Relaxed structures: amorphous SiO2/HfO2 with an oxide layer of 50% Al and 50% Pr

Each slab has the added oxide between SiO2 below and HfO2 above. Learned potentials melted, quenched and relaxed it. DFT then relaxed only its middle, for up to 12 steps.

A slab (Al4Hf24O108Pr4Si24), relaxed in r2SCAN:
164
Lattice="10.5 0 0 0 10.5 0 0 0 29" pbc="T T F"
O 7.549 8.555 5.246
O 9.002 6.321 5.428
O 10.416 8.448 5.383
O 5.518 10.246 5.59
O 6.22 2.295 5.778
Si 8.935 7.883 5.787
O 3.552 1.296 5.888
O 8.865 1.651 5.971
O 2.024 6.709 6.04
O 2.268 9.375 5.999
O 0.997 1.225 6.116
O 8.237 4.099 6.237
O 0.493 4.634 6.186
Si 5.123 1.172 6.268
Si 1.264 8.144 6.287
Si 6.49 9.203 6.325
Si 2.34 0.419 6.522
Si 7.66 2.62 6.49
Si 9.44 5.14 6.456
Si 10.136 1.412 6.941
Si 1.809 5.321 6.906
O 3.163 4.462 7.209
O 5.609 8.139 7.181
O 8.773 8.165 7.396
O 7.305 10.165 7.373
O 9.89 0.076 7.819
O 0.75 8.021 7.836
O 5.156 1.197 7.906
O 9.471 5.821 7.933
O 10.246 2.674 7.97
O 2.434 0.303 8.132
O 7.465 2.416 8.094
Si 8.641 9.618 8.098
O 1.423 5.681 8.459
O 5.323 3.706 8.606
Si 4.047 4.688 8.601
O 4.529 6.225 8.612
Si 0.167 6.698 8.632
Si 5.025 7.752 8.657
Si 6.013 2.256 8.803
O 3.753 8.69 9.073
Si 3.062 10.107 9.488
Si 0.05 2.513 9.598
O 8.207 9.544 9.633
O 6.137 7.813 9.825
O 1.504 3.088 9.993
O 0.017 0.973 10.079
O 3.46 4.651 10.133
O 10.227 6.933 10.127
O 4.126 0.464 10.348
O 6.276 1.732 10.276
O 9.423 3.293 10.397
Si 7.168 8.825 10.62
O 1.928 9.832 10.595
Si 2.328 3.93 11.12
Si 0.553 10.435 11.187
Si 5.437 0.754 11.252
O 8.003 7.688 11.402
O 10.122 9.148 11.359
O 7.266 3.872 11.514
Si 9.653 7.641 11.465
O 6.278 9.863 11.456
Pr 6.027 5.613 11.558
Si 8.639 3.132 11.819
O 3.23 2.944 12.016
O 1.46 4.885 12.06
O 8.547 1.586 12.377
O 0.464 0.622 12.65
O 5.18 1.44 12.68
O 10.017 6.816 12.763
O 9.479 3.888 12.972
Al 0.141 5.205 13.205
Si 4.282 2.774 13.255
Si 9.471 0.647 13.391
O 5.163 4.153 13.372
O 6.737 6.391 13.424
O 8.812 9.735 13.782
O 3.671 2.25 14.601
Al 5.761 5.429 14.564
O 9.577 1.255 14.909
O 10.283 5.348 14.915
O 4.367 6.327 14.937
Pr 8.641 7.239 15.001
Pr 4.752 0.466 15.504
Pr 8.958 3.467 15.464
O 7.082 5.202 15.721
Al 8.815 10.166 15.696
O 6.718 1.818 15.83
O 7.267 9.101 15.797
O 3.027 8.922 15.905
O 10.133 8.943 16.034
Al 3.914 7.416 16.141
Hf 1.351 8.772 17.247
O 3.298 0.864 17.273
O 2.772 6.831 17.349
O 8.386 0.259 17.371
O 5.295 7.414 17.375
O 0.224 3.561 17.469
O 7.989 7.071 17.488
O 8.078 3.619 17.574
O 2.784 3.7 17.592
O 0.293 6.952 17.585
O 5.697 0.069 17.673
O 0.693 0.196 17.677
O 5.582 3.654 17.693
Hf 6.848 1.893 17.829
Hf 6.881 8.864 17.796
Hf 6.861 5.304 17.855
Hf 1.73 1.964 17.963
Hf 1.558 5.303 17.981
O 2.989 8.982 18.834
Hf 9.607 0.121 19.052
Hf 4.165 0.181 19.067
Hf 9.432 3.572 19.135
Hf 4.179 3.674 19.119
Hf 4.083 7.237 19.117
Hf 9.425 7.155 19.081
O 8.301 8.931 19.227
O 8.332 1.831 19.321
O 8.299 5.36 19.312
O 2.988 5.446 19.427
O 0.293 8.825 19.44
O 0.339 1.931 19.549
O 2.987 1.916 19.516
O 5.527 1.882 19.522
O 5.537 5.538 19.455
O 0.308 5.303 19.562
O 5.507 8.833 19.554
O 4.41 0.145 21.21
O 9.66 0.143 21.201
O 4.405 3.648 21.212
O 9.657 3.651 21.202
O 4.406 7.145 21.211
O 9.657 7.144 21.201
O 1.687 0.14 21.4
O 6.934 0.142 21.402
O 1.684 3.639 21.403
O 6.931 3.644 21.407
O 1.685 7.139 21.406
O 6.933 7.142 21.407
Hf 0.575 1.889 21.686
Hf 5.822 1.892 21.695
Hf 0.571 5.39 21.689
Hf 5.819 5.393 21.697
Hf 0.574 8.889 21.686
Hf 5.823 8.893 21.695
Hf 3.157 0.139 22.793
Hf 8.411 0.141 22.787
Hf 3.155 3.638 22.796
Hf 8.409 3.643 22.789
Hf 3.156 7.138 22.796
Hf 8.41 7.141 22.79
O 2.01 1.887 23.217
O 4.452 1.892 23.167
O 7.265 1.892 23.217
O 9.704 1.895 23.155
O 2.009 5.387 23.218
O 4.45 5.393 23.17
O 7.263 5.392 23.22
O 9.703 5.395 23.163
O 2.01 8.891 23.217
O 4.452 8.891 23.166
O 7.264 8.894 23.218
O 9.705 8.891 23.158

A slab (Al4Hf24O108Pr4Si24), relaxed in r2SCAN:
164
Lattice="10.5 0 0 0 10.5 0 0 0 28" pbc="T T F"
O 5.884 4.93 5.025
O 6.747 2.186 5.112
O 7.482 9.965 5.178
O 4.007 6.961 5.31
O 6.456 7.503 5.323
O 4.28 2.982 5.474
O 2.08 8.963 5.518
O 2.395 1.121 5.594
O 1.597 6.34 5.647
Si 5.82 3.424 5.681
O 1.711 3.65 5.678
Si 5.43 6.338 5.753
Si 7.099 0.85 5.978
Si 2.645 7.499 6
O 8.898 7.745 6.036
Si 7.484 8.54 5.99
Si 2.865 2.581 6.115
O 9.919 5.189 6.097
Si 1.023 4.974 6.289
Si 1.762 10.338 6.348
O 0.201 0.15 6.678
O 5.765 0.5 6.878
Si 9.241 6.435 6.927
O 8.332 1.097 6.998
O 6.34 3.605 7.222
O 5.428 6.012 7.368
O 7.07 8.876 7.538
O 7.943 5.783 7.618
O 2.886 7.628 7.604
O 3.097 2.569 7.714
Si 9.657 0.679 7.808
O 2.472 10.2 7.792
O 1.308 4.886 7.891
Si 6.574 5.019 8.005
O 10.321 6.966 8.048
Si 6.027 9.979 8.128
Si 3.154 8.936 8.526
O 10.076 2.051 8.603
O 4.735 9.194 8.656
O 9.308 9.968 8.815
Si 0.642 5.912 8.961
Si 3.536 2.639 9.253
O 6.797 0.021 9.45
O 5.142 2.727 9.473
O 6.471 4.894 9.617
O 1.9 6.436 9.834
O 3.183 1.268 9.97
O 2.94 3.959 10.003
O 2.577 9.114 10.033
O 10.138 5.248 10.065
Si 8.259 10.108 10.089
Si 10.162 1.668 10.248
O 0.798 0.554 10.485
Si 6.022 3.604 10.476
Si 2.325 0.1 10.68
O 8.822 0.968 10.801
Si 2.656 5.371 10.784
O 8.319 8.921 11.131
O 7.3 2.883 11.203
O 10.447 2.938 11.187
Si 10.457 4.509 11.478
O 3.857 5.905 11.624
O 1.506 4.897 11.913
O 5.31 3.733 12.002
O 2.745 0.079 12.199
Si 6.523 2.742 12.656
O 9.634 5.002 12.764
O 5.73 1.395 13.031
O 7.381 6.492 13.301
Pr 5.113 6.996 13.265
O 6.109 9.179 13.281
Pr 8.488 8.559 13.363
Pr 3.259 3.94 13.576
Al 2.521 0.333 13.845
Al 8.156 5.025 13.792
O 7.425 3.352 13.869
Si 6.033 0.088 14.024
O 0.277 7.718 14.002
O 7.583 0.477 14.416
O 0.838 0.615 14.473
O 3.291 1.783 14.451
O 0.923 3.448 14.545
O 2.544 5.943 14.538
O 4.962 5.019 14.565
Hf 0.605 5.812 14.57
O 2.609 9.271 14.616
Al 0.774 9.113 15.115
O 5.04 0.075 15.319
Si 0.679 2.051 15.339
O 9.037 5.292 15.269
O 4.848 7.476 15.469
O 9.519 9.208 15.603
Hf 7.729 1.879 15.85
O 9.694 2.017 16.023
Al 4.049 5.771 15.983
Hf 3.999 1.908 16.349
O 3.165 4.037 16.305
Hf 3.727 8.817 16.346
O 5.904 2.517 16.479
O 0.542 6.21 16.49
O 1.71 1.833 16.642
O 1.494 9.109 16.779
O 3.051 7.006 17.032
O 7.699 7.22 17.023
O 7.475 0.248 17.106
Hf 9.133 5.553 17.235
O 8.004 3.646 17.281
O 5.266 5.478 17.49
Hf 8.901 9.058 17.457
O 3.759 0.287 17.567
O 0.105 4.164 17.898
O 5.141 8.736 17.942
Hf 2.209 3.726 18.066
O 10.117 0.067 18.153
Hf 1.412 7.169 18.222
O 9.888 7.458 18.24
Hf 1.61 0.096 18.28
O 4.188 2.903 18.308
Hf 6.107 3.7 18.328
Hf 6.235 7.04 18.325
Hf 6.031 0.001 18.522
Pr 9.589 2.364 18.736
O 7.35 5.386 19.037
O 2.186 5.456 19.032
O 7.352 9.018 19.034
O 7.049 1.893 19.076
O 1.703 1.98 19.082
O 2.149 8.863 19.106
O 0.72 0.157 20.684
O 5.971 0.154 20.686
O 0.716 3.644 20.695
O 5.967 3.644 20.688
O 0.718 7.143 20.684
O 5.969 7.145 20.682
O 3.244 0.147 20.875
O 8.494 0.151 20.883
O 3.241 3.643 20.889
O 8.492 3.648 20.892
O 3.24 7.141 20.873
O 8.492 7.149 20.88
Hf 2.125 1.895 21.174
Hf 7.376 1.898 21.176
Hf 2.124 5.392 21.174
Hf 7.376 5.397 21.171
Hf 2.129 8.895 21.162
Hf 7.379 8.899 21.17
Hf 4.71 0.144 22.266
Hf 9.964 0.148 22.269
Hf 4.712 3.642 22.271
Hf 9.96 3.647 22.278
Hf 4.709 7.142 22.261
Hf 9.96 7.147 22.267
O 0.752 1.894 22.648
O 6 1.896 22.646
O 0.751 5.399 22.645
O 6 5.396 22.638
O 0.752 8.899 22.629
O 6 8.895 22.633
O 3.561 1.89 22.7
O 8.813 1.897 22.705
O 3.562 5.397 22.697
O 8.811 5.402 22.699
O 3.562 8.892 22.687
O 8.813 8.898 22.698

A slab (Al4Hf24O108Pr4Si24), relaxed in r2SCAN:
164
Lattice="10.5 0 0 0 10.5 0 0 0 29" pbc="T T F"
O 0.84 8.941 5.292
O 9.098 7.178 5.535
O 5.346 7.885 5.611
O 3.725 9.862 5.555
O 6.382 10.398 5.746
O 8.989 4.465 5.797
O 1.665 0.791 5.859
O 8.192 1.866 5.952
O 2.261 3.598 6.023
O 4.191 5.452 5.988
O 6.791 5.821 6.012
Si 2.143 9.735 5.996
Si 9.937 8.491 6.071
Si 5.168 9.394 6.179
O 8.937 9.77 6.161
Si 8.383 5.905 6.281
Si 5.375 6.476 6.41
Si 7.77 0.373 6.46
Si 1.586 2.216 6.621
Si 9.028 3.075 6.649
O 0.037 2.566 6.827
Si 2.922 4.879 6.815
O 1.899 6.135 7.054
O 2.336 8.826 7.357
O 10.449 7.977 7.526
Si 1.474 7.513 7.834
O 5.347 9.317 7.808
O 8.534 5.994 7.906
O 2.355 1.893 8.008
O 5.153 6.781 8.007
O 7.542 0.557 8.055
O 8.458 3.424 8.147
O 3.437 4.273 8.246
Si 5.214 8.133 8.922
Si 8.52 4.809 9.017
Si 2.932 2.97 9.061
O 1.659 6.897 9.325
Si 8.019 0.788 9.598
O 4.207 2.241 9.706
O 9.947 5.356 9.747
O 9.393 1.694 9.773
O 6.469 8.232 9.919
O 3.967 8.384 9.928
O 1.538 2.895 10.035
O 7.456 4.918 10.205
O 8.46 9.831 10.22
O 0.919 0.188 10.291
Si 0.455 6.502 10.334
O 6.691 1.334 10.387
Si 0.4 1.757 10.479
O 0.045 8.064 10.679
Si 5.135 1.619 10.905
Si 7.569 8.711 10.998
Si 0.794 9.382 11.245
O 4.457 0.129 11.269
O 8.18 7.27 11.444
Si 3.896 9.088 11.414
Si 7.687 5.732 11.622
O 0.934 5.833 11.749
O 2.29 9.078 11.837
O 5.12 2.856 11.925
O 0.129 1.994 12.046
O 8.941 5.019 12.413
O 6.312 5.605 12.409
O 7.157 9.467 12.365
O 4.538 8.136 12.549
O 10.487 9.716 12.636
Si 10.434 5.391 12.948
Al 5.469 4.146 12.985
Al 10.089 0.827 13.168
Si 7.059 0.089 13.532
O 5.743 0.966 13.513
O 8.405 1.062 13.593
O 4.123 5.107 13.652
Al 4.49 6.857 13.738
O 0.393 4.21 13.932
O 10.454 6.725 13.967
O 6.517 3.743 14.379
O 0.405 0.813 14.731
Pr 1.11 8.928 14.661
O 2.949 7.109 14.795
Pr 8.885 3.138 15.039
O 6.938 9.836 14.969
O 8.471 5.46 15.119
O 5.686 7.03 15.133
O 2.858 2.417 15.271
Pr 2.34 4.713 15.29
Si 9.591 6.575 15.408
O 3.23 9.657 15.378
Pr 4.688 0.983 15.473
O 9.077 8.095 15.597
Al 1.383 1.721 15.873
Hf 6.436 5.098 15.851
Hf 7.103 8.348 16.222
O 0.398 3.103 16.49
O 4.598 4.609 16.502
O 0.184 6.193 16.531
Hf 3.51 7.989 16.508
O 7.395 3.635 16.913
O 7.342 6.511 17.2
O 1.724 8.607 17.204
O 5.219 8.825 17.172
O 1.536 0.976 17.42
O 5.996 1.181 17.468
O 2.665 6.197 17.57
O 7.671 9.482 17.817
Hf 4.062 4.89 18.343
Hf 0.516 2.719 18.521
O 2.617 3.337 18.544
Hf 0.723 6.576 18.512
O 9.124 2.334 18.676
Hf 7.176 2.68 18.706
Hf 5.799 10.126 18.67
Hf 1.675 9.92 18.827
O 5.305 6.234 18.858
O 10.256 10.14 18.878
O 3.831 0.141 18.983
O 5.064 3.223 19.088
O 9.286 7.323 19.05
O 0.581 4.732 19.203
Hf 7.278 6.335 19.204
Hf 8.734 9.201 19.491
Hf 3.571 2.051 19.655
O 7.212 4.446 19.768
O 1.459 8.026 19.761
O 6.814 0.899 19.867
O 1.569 1.291 19.884
O 6.791 8.244 19.868
O 2.868 2.747 21.507
O 8.117 2.758 21.498
O 8.12 6.244 21.498
O 2.87 6.253 21.505
O 2.866 9.749 21.506
O 8.114 9.745 21.498
O 0.342 2.751 21.693
O 5.59 2.751 21.693
O 5.593 6.249 21.691
O 0.345 6.252 21.698
O 0.34 9.751 21.692
O 5.589 9.751 21.694
Hf 1.459 1 21.989
Hf 6.706 1.001 21.981
Hf 1.462 4.5 21.989
Hf 6.713 4.5 21.984
Hf 1.461 8.002 21.991
Hf 6.709 8.001 21.98
Hf 4.128 2.748 23.089
Hf 9.375 2.75 23.082
Hf 4.13 6.248 23.087
Hf 9.374 6.248 23.084
Hf 4.124 9.748 23.089
Hf 9.373 9.748 23.081
O 8.083 1.002 23.447
O 0.023 1 23.511
O 2.833 0.999 23.46
O 5.276 1 23.513
O 0.027 4.498 23.512
O 2.839 4.502 23.459
O 5.28 4.499 23.511
O 8.086 4.502 23.459
O 0.025 8.001 23.514
O 2.836 8.002 23.462
O 5.278 7.999 23.51
O 8.084 7.997 23.45

A slab (Al4Hf24O108Pr4Si24), relaxed in r2SCAN:
164
Lattice="10.5 0 0 0 10.5 0 0 0 29" pbc="T T F"
O 9.739 0.756 5.308
O 1.187 9.284 5.438
O 9.006 8.667 5.636
O 8.738 3.546 5.735
O 8.251 6.157 5.719
Si 10.173 9.781 5.894
O 3.973 8.956 6.037
O 2.245 6.961 6.095
O 6.047 0.08 6.153
Si 9.345 2.083 6.219
O 5.645 2.652 6.244
O 3.972 4.904 6.244
O 6.487 8.022 6.306
Si 2.411 8.58 6.309
Si 8.047 7.609 6.433
Si 8.325 4.835 6.656
Si 5.438 9.182 6.712
O 3.032 2.526 6.762
O 0.265 2.458 6.885
Si 4.377 3.445 6.876
Si 6.451 1.424 6.957
Si 2.793 5.747 7.023
O 8.058 1.578 7.079
Si 1.647 2.975 7.517
O 1.712 4.614 7.495
O 6.914 4.845 7.503
O 10.213 9.863 7.515
O 9.506 5.06 7.769
O 2.159 9.079 7.845
O 8.411 7.379 8.042
O 3.34 6.514 8.336
O 4.755 3.789 8.436
O 0.404 7.352 8.439
O 5.422 9.258 8.355
O 5.941 1.275 8.489
Si 0.667 8.96 8.459
Si 9.608 6.411 8.667
O 1.731 2.239 8.946
Si 6.05 4.673 8.884
Si 5.751 10.442 9.441
O 5.53 6.149 9.46
Si 3.955 6.435 9.81
O 6.956 3.993 10
O 0.938 9.329 10.014
O 9.421 6.097 10.236
O 7.178 9.989 10.178
Al 1.022 2.453 10.429
O 3.219 7.72 10.547
O 4.688 0.167 10.611
O 3.601 5.163 10.786
Si 1.852 8.432 11.078
O 9.992 2.688 11.252
Si 7.413 9.157 11.543
Si 9.702 6.963 11.604
O 8.844 8.351 11.587
O 0.78 7.327 11.667
O 6.269 8.006 11.7
O 1.727 1.998 11.935
O 4.839 3.013 11.993
Pr 7.795 3.755 12.014
Si 4.404 4.539 12.071
O 2.168 9.457 12.287
O 5.809 5.467 12.373
O 10.184 0.35 12.544
Pr 3.89 0.895 12.553
Si 0.156 1.874 12.606
O 9.259 5.912 12.759
O 7.265 10.175 12.813
Si 6.031 7.014 12.958
O 3.371 4.759 13.29
Al 0.856 9.889 13.42
O 6.942 2.232 13.681
O 4.654 7.384 13.666
O 10.354 2.683 13.935
O 7.272 7.22 13.99
Si 6.926 0.659 14.074
O 1.675 0.649 14.362
O 7.628 4.488 14.368
Al 8.458 5.95 14.355
O 5.378 0.448 14.556
O 0.269 8.966 14.759
Si 3.458 4.61 14.898
O 3.073 8.752 15.036
Al 6.561 3.376 15.108
Si 4.007 7.466 15.147
O 8.076 0.441 15.198
O 4.89 3.933 15.293
O 2.231 3.713 15.376
O 3.078 6.125 15.424
Hf 1.049 2.236 15.598
Pr 8.701 8.736 15.765
O 9.074 6.399 15.903
Hf 1.808 9.682 16.212
O 5.121 7.309 16.305
O 6.955 2.541 16.623
O 2.347 1.147 16.671
Pr 4.807 0.953 16.929
O 10.143 2.335 17.021
Hf 8.455 1.22 17.239
O 1.188 8.123 17.341
O 9.932 10.127 17.27
O 3.565 9.588 17.391
O 6.902 10.357 17.528
O 10.469 4.797 17.601
O 3.287 4.793 17.682
O 6.81 5.17 17.739
Hf 8.77 6.014 17.91
Hf 1.519 6.15 17.982
Hf 4.922 6.15 17.979
O 8.13 7.921 18.007
O 4.998 2.514 18.701
O 3.146 7.013 18.77
O 8.417 2.325 18.963
O 10.324 6.963 18.967
Hf 10.385 8.978 18.998
O 1.607 2.419 19.11
Hf 10.375 3.362 19.052
Hf 6.75 3.598 19.069
O 5.476 7.705 19.072
Hf 6.881 9.148 19.131
Hf 3.253 3.503 19.214
Hf 3.55 8.907 19.202
O 8.599 4.793 19.589
O 1.65 9.752 19.591
O 5.121 10.19 19.633
O 1.569 4.91 19.661
O 5.109 4.859 19.677
O 8.691 9.989 19.67
O 3.38 3.639 21.287
O 6.868 3.636 21.29
O 10.355 3.638 21.285
O 3.39 8.89 21.28
O 6.88 8.888 21.285
O 10.37 8.889 21.283
O 3.375 0.918 21.474
O 6.874 0.918 21.482
O 10.371 0.916 21.476
O 3.378 6.165 21.483
O 6.874 6.167 21.488
O 10.372 6.164 21.483
Hf 1.623 5.058 21.767
Hf 5.126 5.053 21.776
Hf 8.62 5.052 21.773
Hf 1.624 10.307 21.76
Hf 5.126 10.303 21.764
Hf 8.622 10.303 21.766
Hf 3.372 2.389 22.868
Hf 6.87 2.389 22.875
Hf 10.367 2.39 22.867
Hf 3.381 7.643 22.868
Hf 6.878 7.643 22.875
Hf 10.376 7.641 22.869
O 1.615 3.688 23.235
O 1.631 8.941 23.232
O 5.131 8.94 23.243
O 8.627 8.939 23.245
O 1.621 1.248 23.285
O 5.117 1.243 23.291
O 8.623 1.243 23.293
O 5.12 3.686 23.253
O 8.613 3.686 23.251
O 1.627 6.502 23.291
O 5.125 6.498 23.3
O 8.629 6.496 23.297

A slab (Al4Hf24O108Pr4Si24), relaxed in r2SCAN:
164
Lattice="10.5 0 0 0 10.5 0 0 0 29" pbc="T T F"
O 8.508 2.124 5.388
O 2.84 7.321 5.438
O 8 7.351 5.399
O 0.157 7.94 5.356
O 0.565 1.267 5.543
O 5.884 2.443 5.628
O 5.411 6.386 5.603
O 2.162 9.77 5.552
O 3.276 1.653 5.759
O 7.429 4.682 5.756
O 9.048 9.944 5.754
Si 1.643 8.293 5.935
Si 9.534 1 6.021
Si 9.2 8.319 6.005
Si 7.337 3.072 6.062
Si 6.974 6.236 6.075
Si 1.981 0.748 6.168
Si 3.934 6.487 6.298
O 3.195 5.057 6.523
Si 4.66 1.943 6.577
O 4.979 0.571 7.393
O 1.437 8.235 7.532
O 9.583 1.3 7.625
O 9.196 7.953 7.608
O 7.467 2.858 7.67
O 4.41 3.12 7.667
O 7.012 6.582 7.676
O 4.149 7.168 7.739
O 1.915 0.639 7.813
Si 3.121 4.091 7.811
O 1.792 3.168 7.943
O 7.395 0.229 8.24
Si 8.22 1.629 8.428
Si 5.835 0.018 8.646
Si 8.152 7.243 8.636
O 5.323 9.039 8.814
Si 1.863 1.843 8.905
Si 1.507 8.671 9.067
Si 4.394 7.791 9.194
O 3.318 4.745 9.317
O 8.825 5.89 9.323
O 0.526 1.71 9.739
O 2.905 8.195 9.704
O 7.595 8.23 9.764
O 0.39 9.292 9.87
O 5.457 0.84 9.988
O 8.447 2.051 9.952
O 2.981 2.242 10.029
O 5.256 7.184 10.462
Si 3.336 3.745 10.646
Si 9.873 2.276 10.671
Si 9.147 5.291 10.809
O 10.119 3.901 10.892
Si 6.563 8.069 11.022
O 4.83 3.642 11.317
Si 5.074 0.25 11.45
O 9.934 6.558 11.493
O 3.561 10.239 11.613
O 7.891 4.878 11.69
O 6.062 9.471 11.652
O 2.329 4.302 11.798
O 9.95 1.4 12.011
O 7.442 7.406 12.185
O 9.369 9.145 12.258
Si 9.07 7.569 12.465
O 5.297 1.361 12.594
O 1.248 10.054 12.723
Si 5.286 2.984 12.761
Si 10.202 10.453 12.766
Si 2.779 9.622 12.923
O 3.076 8.065 13.049
Hf 0.854 3.817 13.328
Al 7.957 4.479 13.395
O 6.702 3.257 13.477
Pr 3.425 5.916 13.57
O 4.285 3.659 13.839
O 9.509 3.893 13.839
O 9.335 6.937 13.909
O 1.689 2.257 14.028
O 9.692 0.291 14.242
O 3.301 10.327 14.315
O 1.476 5.29 14.495
O 7.234 5.507 14.706
O 7.376 8.771 15.036
Al 2.47 1.204 15.144
Hf 8.264 7.041 15.577
Pr 5.636 4.125 15.688
Pr 5.395 9.964 15.703
O 4.103 5.93 15.834
Hf 8.905 9.946 15.77
O 4.031 1.605 16.003
O 10.052 8.231 15.963
O 7.29 0.768 16.127
O 1.247 0.722 16.307
Pr 0.845 6.399 16.553
O 8.934 5.824 17.195
O 5.188 8.291 17.371
Al 4.284 6.686 17.485
O 8.08 8.219 17.536
O 9.299 0.164 17.638
O 2.558 7.514 17.645
O 5.882 2.939 17.7
O 9.312 2.646 17.766
O 2.249 2.778 17.792
O 6.084 5.857 17.752
Hf 0.575 1.366 18
Hf 4.011 1.651 18.001
O 5.605 0.331 18.104
Hf 7.537 1.365 18.098
Al 7.669 6.576 18.335
O 2.967 0.094 18.524
O 0.67 5.088 18.623
O 3.895 5.26 18.72
Hf 9.43 4.087 19.133
Hf 5.863 9.078 19.15
Hf 9.263 9.164 19.147
Hf 5.882 4.268 19.231
Hf 2.19 8.864 19.162
O 0.545 10.281 19.244
Hf 2.301 4.111 19.258
O 7.746 5.188 19.469
O 7.605 10.362 19.468
O 0.382 7.852 19.619
O 0.533 2.745 19.729
O 7.459 2.72 19.68
O 4.101 2.834 19.702
O 7.407 7.77 19.73
O 4.082 8.157 19.748
O 2.272 3.88 21.331
O 5.769 3.887 21.329
O 9.271 3.881 21.326
O 2.273 9.128 21.33
O 5.771 9.136 21.327
O 9.268 9.132 21.328
O 2.27 1.351 21.523
O 5.77 1.359 21.521
O 9.271 1.354 21.523
O 2.27 6.601 21.524
O 5.77 6.609 21.528
O 9.271 6.604 21.518
Hf 0.521 2.468 21.812
Hf 4.019 2.471 21.812
Hf 7.521 2.472 21.81
Hf 0.521 7.717 21.81
Hf 4.019 7.72 21.814
Hf 7.521 7.722 21.81
Hf 2.27 5.131 22.916
Hf 5.77 5.135 22.916
Hf 9.27 5.134 22.91
Hf 2.27 10.382 22.915
Hf 5.77 10.386 22.911
Hf 9.269 10.383 22.913
O 0.52 1.029 23.342
O 4.019 1.031 23.338
O 7.519 1.033 23.336
O 0.52 3.838 23.284
O 4.021 3.839 23.287
O 7.521 3.84 23.284
O 0.517 6.28 23.339
O 4.018 6.281 23.343
O 7.523 6.282 23.337
O 0.519 9.088 23.281
O 4.021 9.089 23.288
O 7.52 9.09 23.285

A slab (Al4Hf24O108Pr4Si24), relaxed in r2SCAN:
164
Lattice="10.5 0 0 0 10.5 0 0 0 29" pbc="T T F"
O 2.934 7.616 5.143
O 2.021 5.082 5.297
O 2.283 10.496 5.512
O 10.009 3.853 5.662
O 4.697 5.555 5.702
Si 3.159 6.142 5.827
O 1.854 2.555 5.917
O 7.084 4.106 5.918
Si 2.674 8.983 6.025
Si 1.091 3.98 6.095
O 6.705 0.15 6.276
Si 2.622 1.268 6.495
O 4.266 1.364 6.483
Si 8.585 3.684 6.509
O 9.384 10.019 6.472
Si 6.032 5.204 6.592
O 4.204 9.258 6.603
O 6.965 6.523 6.845
Si 5.177 0.056 6.882
O 8.49 2.088 6.852
O 1.292 8.655 6.857
Si 8.154 0.487 7.003
O 9.471 7.399 7.075
Si 10.236 8.835 7.268
O 2.877 6.383 7.415
O 1.141 4.42 7.662
O 8.774 4.814 7.689
Si 8.352 6.4 7.708
O 2.164 1.002 8.055
O 5.543 4.683 8.065
O 5.476 10.496 8.445
Si 2.068 5.465 8.478
O 8.065 0.122 8.581
O 10.206 9.215 8.849
O 1.038 6.335 9.313
O 8.317 6.688 9.307
O 3.242 4.785 9.372
Si 4.824 5.134 9.483
Si 2.3 1.346 9.651
Si 9.014 9.993 9.683
O 4.873 6.721 9.816
Si 4.858 0.083 9.919
O 3.887 1.369 9.976
O 1.774 2.855 10.025
O 4.007 9.218 10.086
O 9.361 0.74 10.579
O 1.573 0.362 10.683
Si 8.734 7.339 10.729
O 8.323 8.887 10.651
O 5.411 4.337 10.81
Si 4.099 7.773 10.813
Si 1.174 6.489 10.907
O 5.933 0.386 11.126
O 2.586 7.215 11.187
O 10.29 7.236 11.286
Si 1.469 3.399 11.512
Al 0.18 0.755 11.624
O 1.175 4.992 11.582
O 7.862 6.608 11.86
O 0.171 2.523 11.972
O 4.944 7.998 12.136
Si 5.536 4.135 12.412
O 2.563 2.968 12.644
Si 5.975 0.907 12.653
O 5.462 2.522 12.813
O 7.061 4.467 13.014
O 10.252 10.496 13.14
O 4.551 5.141 13.252
Si 7.863 5.949 13.319
O 7.452 0.976 13.369
O 2.638 9.174 13.38
Al 4.336 8.864 13.503
Pr 9.152 3.094 13.573
O 5.119 10.488 13.689
O 9.306 5.401 13.825
Si 2.229 2.79 14.249
Hf 1.096 9.685 14.335
O 7.127 6.812 14.406
O 0.852 3.601 14.578
Si 4.274 5.997 14.649
O 1.879 1.208 14.722
O 4.513 7.597 14.728
Hf 8.276 0.115 15.112
O 3.541 3.104 15.085
O 0.342 8.037 15.288
O 2.871 5.702 15.432
O 8.454 2.186 15.5
Pr 5.649 2.356 15.569
Pr 0.449 5.719 15.592
O 10.118 0.007 15.819
O 5.331 5.419 15.78
O 7.895 8.781 16.042
Al 2.287 0.911 16.413
Hf 6.819 6.937 16.405
O 2.128 9.629 16.448
O 4.037 1.042 16.73
O 8.353 5.614 16.662
O 7.142 0.566 16.762
Hf 0.146 8.988 17.186
Hf 3.989 5.272 17.441
O 5.598 8.618 17.404
O 5.258 3.461 17.561
O 1.172 1.271 17.747
O 2.889 7.135 17.736
Al 7.46 9.512 17.71
Hf 3.703 9.04 17.824
Pr 9.209 1.887 17.852
O 2.691 3.702 17.93
O 0.167 7.023 17.861
O 10.337 4.169 17.963
O 5.585 6.199 18.183
O 9.233 9.942 18.218
O 7.799 7.535 18.333
Hf 4.04 2.153 18.458
Hf 9.112 5.802 18.481
O 3.383 0.178 18.957
O 1.304 9.072 19.007
O 6.703 9.768 19.305
Hf 1.296 3.863 19.479
Hf 1.759 7.088 19.484
Hf 6.13 7.672 19.598
Hf 1.369 0.522 19.682
O 2.974 5.471 19.702
O 3.966 8.302 19.832
O 8.053 1.683 19.876
O 0.133 2.204 20.016
O 2.627 2.255 19.957
O 8.169 4.873 20.019
O 5.318 2.139 20.066
O 0.265 5.663 20.063
Hf 6.571 0.58 20.785
O 5.592 6.08 20.901
Hf 6.576 4 21.039
O 7.986 7.415 21.097
O 2.445 0.15 21.413
O 5.972 8.842 21.414
O 10.456 0.125 21.537
O 2.08 4.006 21.538
O 2.299 7.266 21.553
Hf 3.656 2.014 21.675
Hf 9.262 1.871 21.827
O 4.705 3.832 21.828
Hf 9.295 5.694 21.793
O 10.342 7.484 21.791
Hf 3.599 5.627 21.852
Hf 3.887 9.05 21.861
O 9.951 3.79 22.032
O 4.883 0.474 22.099
O 7.35 2.635 22.118
O 7.955 0.287 22.196
Hf 8.958 8.993 22.198
O 7.386 5.206 22.572
Hf 6.513 7.07 22.651
O 4.517 7.217 22.913
Hf 1.263 0.223 23.126
Hf 1.087 3.838 23.232
O 2.475 2.055 23.338
Hf 1.202 7.376 23.252
O 10.471 1.873 23.52
O 2.556 9.102 23.492
O 2.468 5.481 23.561
O 10.492 5.664 23.573
O 7.788 8.197 23.603
O 0.029 9.134 23.676
